Relaxed structures from a DFT study of the aqueous oxidation of the Si-Ge bond of SiH2(GeH3)-GeH3 (a cluster model of SiGe) by H2O2 with HCl; 3 further explicit waters, its parts already together, one-step oxidation

They can include metastable forms and fragments. Learned potentials proposed many of the starting structures.

The reactants' complex (1 Cl, 2 Ge, 17 H, 5 O and 1 Si atoms, singlet), relaxed in B3LYP-D4 in a continuum of water:
26
pbc="F F F"
Ge 1.342 -1.804 2.142
Si 0.812 -2.832 0.05
Ge -0.662 -1.499 -1.279
O -3.511 1.217 -1.1
O -2.858 2.219 -0.304
Cl -0.68 3.413 -2.065
O 0.898 2.239 0.173
O 2.682 0.642 -0.768
O -1.011 1.177 1.476
H 2.203 -0.54 1.947
H 0.048 -1.392 2.874
H 2.12 -2.779 3.052
H 2.063 -3.091 -0.714
H 0.159 -4.145 0.31
H -1.926 -1.143 -0.462
H -0.002 -0.184 -1.729
H -1.12 -2.269 -2.536
H 2.976 0.031 -0.071
H -2.195 2.625 -0.937
H -2.993 0.41 -0.907
H 0.179 1.737 0.727
H 0.409 2.65 -0.618
H 1.588 1.574 -0.193
H 2.278 0.073 -1.444
H -1.766 1.462 0.907
H -1.031 0.206 1.467

The products' complex (1 Cl, 2 Ge, 17 H, 5 O and 1 Si atoms, singlet), relaxed in B3LYP-D4 in a continuum of water:
26
pbc="F F F"
Ge -2.648 -1.884 -0.607
Si -1.349 -0.857 -2.328
Ge 1.18 1.062 -2.379
O -0.177 0.077 -1.597
O -1.275 1.623 0.488
Cl 3.739 -0.136 1.276
O 0.957 -1.318 0.607
O -0.262 0.11 2.311
O 1.829 1.268 3.26
H -3.266 -0.82 0.321
H -1.782 -2.831 0.246
H -3.793 -2.705 -1.236
H -0.702 -1.881 -3.192
H -2.195 0.001 -3.199
H 2.334 0.075 -2.583
H 1.474 2.15 -1.345
H 0.597 1.594 -3.694
H -0.897 1.15 -0.289
H -0.705 0.778 1.674
H 2.52 0.847 2.681
H 1.884 -0.987 0.733
H 0.633 -0.877 -0.208
H 0.516 0.6 2.766
H 0.206 -0.557 1.661
H -0.876 2.507 0.464
H 2.061 1.011 4.166
